Relaxed point defects in WPt2 (Immm)

Each is one defect in a periodic cell, named by the atoms that it adds and removes. Nearby atoms may have rearranged, and its site needn't be the most stable one. Unless it was free, the lattice is the bulk crystal's, which may come from another functional.

One Pt vacancy (Pt31W16), relaxed in r2SCAN:
47
Lattice="-5.5456 7.9082 0 -5.5456 -7.9082 0 5.5456 0 8.3001" pbc="T T T"
W -5.546 -3.959 0.004
W -2.773 -3.954 0.007
W -8.329 0 0.015
W -5.546 0 0.01
W -2.762 0 0.015
W -5.546 3.959 0.004
W -2.773 3.954 0.007
Pt -4.189 -5.996 1.39
Pt -6.941 -1.973 1.365
Pt -4.15 -1.973 1.365
Pt -1.356 -1.913 1.39
Pt -1.356 1.913 1.39
Pt -6.941 1.973 1.365
Pt -4.15 1.973 1.365
Pt -4.189 5.996 1.39
Pt -5.546 -3.969 2.782
Pt -2.773 -3.954 2.78
Pt -8.401 0 2.801
Pt -5.546 0 2.79
Pt -2.69 0 2.801
Pt -5.546 3.969 2.782
Pt -2.773 3.954 2.78
W -6.899 -1.978 4.145
W -4.192 -1.978 4.145
W -1.365 -1.962 4.134
W 1.365 -1.962 4.134
W -6.899 1.978 4.145
W -4.192 1.978 4.145
W -1.365 1.962 4.134
W 1.365 1.962 4.134
Pt 0 0 5.372
Pt -2.773 -3.954 5.485
Pt 0 -3.948 5.501
Pt -5.546 0 5.528
Pt -2.769 0 5.497
Pt 2.769 0 5.497
Pt 0 3.948 5.501
Pt -2.773 3.954 5.485
Pt -1.381 -1.968 6.946
Pt 1.381 -1.968 6.946
Pt -1.381 1.968 6.946
Pt 1.381 1.968 6.946
Pt -1.391 -5.918 6.956
Pt -4.154 -1.99 6.956
Pt -4.154 1.99 6.956
Pt -1.391 5.918 6.956
W -5.546 0 8.265
